Relaxed structures from a DFT study of a free-standing 0.63 nm thick (100) film of Mo (Im-3m); 4 atomic layers, with 10.1 N atoms/nm² adsorbed in an ordered layer on the top face

They can include metastable forms, forms that only their symmetry keeps from distorting, and reference structures, such as a clean host or a free molecule. Many lattices were held, and may come from another functional.

A film (4 Mo and 1 N atoms), relaxed in PBEsol:
5
Lattice="3.1541 0 0 0 3.1541 0 0 0 19.7" pbc="T T F"
Mo 1.91 1.896 7.874
Mo 0.332 0.301 9.267
Mo 1.909 1.882 10.83
Mo 0.331 0.269 12.567
N 1.912 1.989 12.845

A film (4 Mo and 1 N atoms), relaxed in PBEsol:
5
Lattice="3.1541 0 0 0 3.1541 0 0 0 19.7" pbc="T T F"
Mo 1.546 1.53 7.653
Mo 3.119 3.134 9.046
Mo 1.542 1.552 10.606
Mo 3.115 0.024 12.341
N 1.541 1.41 12.627

A film (4 Mo and 1 N atoms), relaxed in r2SCAN:
5
Lattice="3.1541 0 0 0 3.1541 0 0 0 19.7" pbc="T T F"
Mo 1.905 1.478 7.771
Mo 0.324 3.055 9.19
Mo 1.904 1.478 10.787
Mo 0.308 3.055 12.534
N 1.955 1.478 12.82

A film (4 Mo and 1 N atoms, net moment 0.7 μB), relaxed in r2SCAN:
5
Lattice="3.1541 0 0 0 3.1541 0 0 0 19.7" pbc="T T F"
Mo 1.908 1.478 7.766
Mo 0.332 3.055 9.192
Mo 1.91 1.478 10.786
Mo 0.334 3.055 12.545
N 1.91 1.478 12.813
